Relaxed point defects in LaTaO4 (P2/c)

Each is one defect in a periodic cell, named by the atoms that it adds and removes. Nearby atoms may have rearranged, and its site needn't be the most stable one. Unless it was free, the lattice is the bulk crystal's, which may come from another functional.

N in place of one O atom (La12NO47Ta12, charge +3), loosely relaxed in HSE06:
72
Lattice="5.9632 -5.7217 -5.4305 5.9632 5.7217 -5.4305 4.033 0 10.896" pbc="T T T"
O 10.219 0.594 -8.75
Ta 8.76 -1.854 -6.766
La 11.227 1.329 -6.727
O 9.955 -0.59 -6.046
O 7.561 -2.661 -5.398
O 9.763 2.6 -5.364
O 7.436 3.275 -5.443
O 12.586 0.591 -4.834
O 7.223 0.665 -4.755
La 5.744 -1.27 -4.173
Ta 8.785 -3.988 -4.149
La 11.176 -1.26 -4.083
La 5.65 4.312 -4.105
Ta 8.44 1.886 -4.048
O 4.344 0.589 -3.348
O 9.629 0.627 -3.336
N 7.135 -4.816 -2.997
O 9.041 -2.632 -2.755
O 7.152 2.638 -2.718
O 4.129 3.2 -2.671
O 4.169 -2.445 -2.631
O 9.528 3.238 -2.632
O 7.149 5.369 -2.317
O 6.888 -0.773 -2.119
O 12.23 -0.581 -2.058
La 5.55 1.332 -1.41
La 10.854 1.372 -1.351
Ta 2.803 -1.749 -1.321
Ta 8.266 3.9 -1.312
Ta 8.189 -1.742 -1.221
O 14.617 -0.574 -0.604
O 9.352 -0.501 -0.583
O 3.873 -0.432 -0.517
O 6.82 -2.535 -0.071
O 6.848 3.336 -0.071
O 9.175 -3.153 0.049
O 12.122 -2.523 -0.001
O 4.036 2.542 0.033
O 9.155 2.586 0.003
O 6.697 0.613 0.559
O 11.922 0.637 0.681
O 1.216 0.588 1
Ta 7.828 -3.902 1.344
La 5.235 -1.344 1.348
La 10.518 -1.303 1.428
Ta 7.821 1.871 1.359
Ta 13.117 1.873 1.397
O 9.005 -5.132 2.094
O 3.968 0.57 2.075
O 9.018 0.657 2.082
O 6.526 -3.211 2.668
O 11.805 -3.213 2.742
O 6.454 2.531 2.664
O 11.818 2.58 2.725
O 8.849 -2.518 2.771
O 8.793 3.249 2.762
O 6.328 -0.582 3.343
O 11.589 -0.616 3.467
La 10.076 -4.369 4.07
Ta 7.509 -1.817 4.078
La 10.153 1.394 4.09
Ta 7.468 3.904 4.088
La 4.933 1.306 4.169
O 3.379 -0.508 4.833
O 8.69 -0.55 4.787
O 6.182 -2.485 5.406
O 8.524 -3.171 5.516
O 8.481 2.518 5.499
O 5.992 0.564 6.123
Ta 7.166 1.825 6.842
La 4.538 -1.319 6.854
O 5.598 -0.528 8.877

N in place of one O atom (La12NO47Ta12, charge +2, atomic moments summing to 0.7 μB), loosely relaxed in HSE06:
72
Lattice="5.9632 -5.7217 -5.4305 5.9632 5.7217 -5.4305 4.033 0 10.896" pbc="T T T"
O 10.302 0.668 -8.745
Ta 8.771 -1.854 -6.801
La 11.348 1.304 -6.733
O 9.96 -0.584 -6.057
O 7.559 -2.694 -5.485
O 7.427 3.229 -5.49
O 9.788 2.615 -5.379
O 7.252 0.619 -4.784
O 12.529 0.605 -4.782
La 5.812 -1.314 -4.181
La 11.16 -1.319 -4.098
Ta 8.467 1.861 -4.071
La 5.723 4.377 -4.077
O 4.339 0.57 -3.336
O 9.636 0.609 -3.336
N 8.139 -3.155 -2.845
O 7.135 2.541 -2.759
O 4.12 3.214 -2.713
O 9.452 3.238 -2.668
O 4.189 -2.375 -2.586
O 9.307 -2.445 -2.595
O 6.846 -0.691 -2.093
O 12.181 -0.621 -2.052
O 6.928 5.175 -2.081
La 5.573 1.358 -1.437
Ta 2.757 -1.768 -1.346
La 10.784 1.355 -1.322
Ta 8.124 3.94 -1.347
Ta 8.069 -1.714 -1.149
O 14.572 -0.592 -0.602
O 9.3 -0.499 -0.516
O 3.622 -0.262 -0.348
O 3.988 2.494 -0.059
O 6.733 -2.507 0.023
O 12.09 -2.536 0.006
O 6.813 3.239 -0.03
O 9.093 -3.166 0.079
O 9.127 2.516 0.055
O 1.117 0.498 0.602
O 6.646 0.558 0.579
O 11.948 0.621 0.7
Ta 2.759 1.307 0.846
Ta 7.781 -3.893 1.396
La 5.159 -1.325 1.436
La 10.495 -1.327 1.434
Ta 7.801 1.816 1.371
Ta 13.114 1.871 1.404
O 8.947 -5.153 2.094
O 8.99 0.596 2.126
O 3.787 0.547 2.177
O 6.476 -3.208 2.734
O 11.795 -3.229 2.717
O 6.436 2.487 2.68
O 8.798 -2.512 2.78
O 11.845 2.558 2.764
O 8.776 3.213 2.77
O 6.29 -0.58 3.391
O 11.586 -0.614 3.434
La 10.045 -4.388 4.062
Ta 7.482 -1.817 4.114
La 10.131 1.367 4.102
Ta 7.442 3.876 4.097
La 4.853 1.308 4.182
O 3.352 -0.565 4.844
O 8.686 -0.568 4.824
O 6.161 -2.496 5.445
O 8.502 -3.162 5.521
O 8.459 2.489 5.48
O 5.971 0.554 6.114
La 4.466 -1.355 6.811
Ta 7.163 1.804 6.83
O 5.607 -0.566 8.789

N in place of one O atom (La12NO47Ta12, charge +1), loosely relaxed in HSE06:
72
Lattice="5.9632 -5.7217 -5.4305 5.9632 5.7217 -5.4305 4.033 0 10.896" pbc="T T T"
O 10.344 0.613 -8.77
Ta 8.785 -1.822 -6.808
La 11.422 1.312 -6.759
O 9.992 -0.575 -6.072
O 7.472 -2.565 -5.503
O 7.463 3.217 -5.454
O 9.786 2.494 -5.399
O 7.258 0.592 -4.792
O 12.55 0.611 -4.775
Ta 8.507 -4.027 -4.248
La 5.815 -1.303 -4.126
La 11.132 -1.298 -4.084
Ta 8.46 1.83 -4.063
La 5.772 4.363 -4.085
O 4.324 0.589 -3.359
O 9.643 0.585 -3.321
N 7.703 -3.145 -2.659
O 4.204 -2.49 -2.66
O 9.102 -2.444 -2.699
O 7.125 2.508 -2.734
O 4.125 3.228 -2.715
O 9.444 3.217 -2.674
O 12.214 -0.608 -2.066
O 6.936 5.142 -2.085
O 6.841 -0.559 -2.046
Ta 2.824 -1.823 -1.355
La 5.47 1.35 -1.37
La 10.797 1.343 -1.315
Ta 8.117 3.897 -1.342
Ta 8.007 -1.68 -1.155
O 14.611 -0.597 -0.606
O 3.947 -0.545 -0.579
O 9.349 -0.537 -0.558
O 12.096 -2.524 -0.006
O 3.875 2.535 -0.007
O 6.795 3.236 -0.006
O 9.094 -3.161 0.089
O 6.728 -2.467 0.067
O 9.119 2.507 0.053
O 1.259 0.527 0.595
O 6.666 0.555 0.599
O 11.974 0.593 0.669
Ta 7.804 -3.886 1.409
La 5.116 -1.313 1.42
La 10.491 -1.321 1.415
Ta 7.795 1.823 1.382
Ta 13.157 1.833 1.395
O 8.979 -5.147 2.102
O 3.801 0.637 2.059
O 9.001 0.606 2.124
O 11.804 -3.213 2.717
O 6.429 2.496 2.693
O 11.845 2.503 2.728
O 6.493 -3.219 2.752
O 8.813 -2.511 2.779
O 8.78 3.218 2.767
O 6.289 -0.581 3.398
O 11.626 -0.576 3.39
La 10.11 -4.396 4.065
Ta 7.487 -1.819 4.113
La 10.147 1.354 4.1
Ta 7.46 3.885 4.096
La 4.803 1.315 4.157
O 3.362 -0.592 4.813
O 8.699 -0.583 4.827
O 8.514 -3.2 5.495
O 6.18 -2.498 5.455
O 8.468 2.497 5.474
O 5.949 0.58 6.101
La 4.502 -1.359 6.819
Ta 7.156 1.818 6.813
O 5.642 -0.609 8.802

N in place of one O atom (La12NO47Ta12, atomic moments summing to 0.8 μB), loosely relaxed in HSE06:
72
Lattice="5.9632 -5.7217 -5.4305 5.9632 5.7217 -5.4305 4.033 0 10.896" pbc="T T T"
O 10.331 0.6 -8.777
Ta 8.791 -1.828 -6.812
La 11.45 1.315 -6.763
O 9.983 -0.586 -6.072
O 7.467 -2.543 -5.508
O 7.469 3.216 -5.459
O 9.795 2.5 -5.407
O 7.277 0.591 -4.806
O 12.574 0.598 -4.781
Ta 8.484 -3.956 -4.149
La 5.846 -1.322 -4.086
La 11.106 -1.335 -4.071
Ta 8.472 1.83 -4.073
La 5.797 4.375 -4.086
O 4.339 0.59 -3.355
O 9.663 0.595 -3.343
N 7.296 -3.216 -2.712
O 4.178 -2.499 -2.69
O 9.387 -2.483 -2.685
O 7.14 2.497 -2.74
O 4.146 3.221 -2.715
O 9.462 3.219 -2.686
O 12.257 -0.6 -2.077
O 6.936 5.113 -2.08
O 6.919 -0.557 -2.046
Ta 2.832 -1.831 -1.364
La 5.485 1.337 -1.359
Ta 8.099 -1.787 -1.29
La 10.801 1.326 -1.336
Ta 8.138 3.888 -1.348
O 4.001 -0.58 -0.622
O 9.376 -0.584 -0.613
O 14.648 -0.604 -0.61
O 6.798 -2.484 0.024
O 12.13 -2.508 -0.01
O 3.862 2.532 0.006
O 9.141 2.497 0.036
O 6.818 3.224 -0.009
O 9.132 -3.203 0.07
O 1.288 0.556 0.606
O 6.631 0.589 0.637
O 11.967 0.592 0.655
Ta 7.814 -3.894 1.39
La 5.154 -1.326 1.382
La 10.483 -1.334 1.376
Ta 7.814 1.827 1.374
Ta 13.158 1.826 1.385
O 9.005 -5.138 2.101
O 3.743 0.585 2.066
O 9.015 0.595 2.104
O 6.501 -3.227 2.732
O 11.818 -3.227 2.705
O 6.481 2.493 2.708
O 11.837 2.495 2.721
O 8.824 -2.505 2.767
O 8.815 3.217 2.754
O 6.304 -0.592 3.376
O 11.628 -0.591 3.366
La 10.146 -4.395 4.077
Ta 7.501 -1.824 4.103
La 4.805 1.338 4.09
La 10.16 1.333 4.092
Ta 7.486 3.886 4.085
O 3.372 -0.595 4.808
O 8.709 -0.596 4.827
O 6.185 -2.497 5.444
O 8.512 -3.221 5.479
O 8.495 2.489 5.468
O 5.969 0.587 6.075
La 4.515 -1.345 6.806
Ta 7.174 1.815 6.803
O 5.661 -0.607 8.795

N in place of one O atom (La12NO47Ta12, charge -1), loosely relaxed in HSE06:
72
Lattice="5.9632 -5.7217 -5.4305 5.9632 5.7217 -5.4305 4.033 0 10.896" pbc="T T T"
O 10.301 0.6 -8.778
Ta 8.79 -1.831 -6.792
La 11.477 1.363 -6.793
O 9.962 -0.574 -6.07
O 7.447 -2.525 -5.482
O 7.451 3.214 -5.455
O 9.782 2.517 -5.401
O 7.273 0.589 -4.8
O 12.587 0.601 -4.786
La 11.099 -1.345 -4.07
Ta 8.461 1.831 -4.071
La 5.806 4.4 -4.074
Ta 8.415 -3.88 -4.043
La 5.85 -1.358 -4.024
O 9.665 0.602 -3.356
O 4.337 0.599 -3.337
N 7.169 -3.164 -2.712
O 4.123 -2.489 -2.7
O 7.133 2.5 -2.736
O 4.143 3.235 -2.707
O 9.457 3.217 -2.681
O 9.578 -2.49 -2.649
O 12.288 -0.596 -2.081
O 6.934 5.112 -2.068
O 6.953 -0.53 -2.036
Ta 8.101 -1.872 -1.381
Ta 2.814 -1.828 -1.358
La 5.468 1.344 -1.337
La 10.781 1.295 -1.334
Ta 8.138 3.889 -1.344
O 4.011 -0.592 -0.633
O 9.39 -0.616 -0.649
O 14.666 -0.604 -0.604
O 6.816 -2.476 0.035
O 12.146 -2.493 0.001
O 3.829 2.548 0.026
O 9.145 2.496 0.039
O 6.821 3.218 -0.005
O 9.135 -3.225 0.054
O 1.3 0.567 0.613
O 6.605 0.607 0.663
O 11.943 0.59 0.659
La 10.454 -1.338 1.347
Ta 7.809 -3.888 1.387
La 5.146 -1.315 1.383
Ta 7.82 1.827 1.378
Ta 13.135 1.827 1.389
O 9.019 -5.122 2.11
O 3.684 0.585 2.101
O 9.01 0.587 2.106
O 6.492 -3.235 2.736
O 11.821 -3.24 2.715
O 6.52 2.488 2.727
O 11.807 2.486 2.734
O 8.816 -2.492 2.767
O 8.834 3.221 2.755
O 6.301 -0.599 3.374
O 11.603 -0.611 3.37
La 10.162 -4.382 4.109
Ta 7.497 -1.831 4.111
La 10.156 1.306 4.102
La 4.802 1.357 4.062
Ta 7.501 3.888 4.09
O 3.367 -0.598 4.819
O 8.697 -0.609 4.847
O 6.169 -2.495 5.45
O 8.487 -3.242 5.475
O 8.505 2.488 5.474
O 5.977 0.596 6.075
La 4.514 -1.331 6.805
Ta 7.175 1.82 6.81
O 5.652 -0.6 8.798
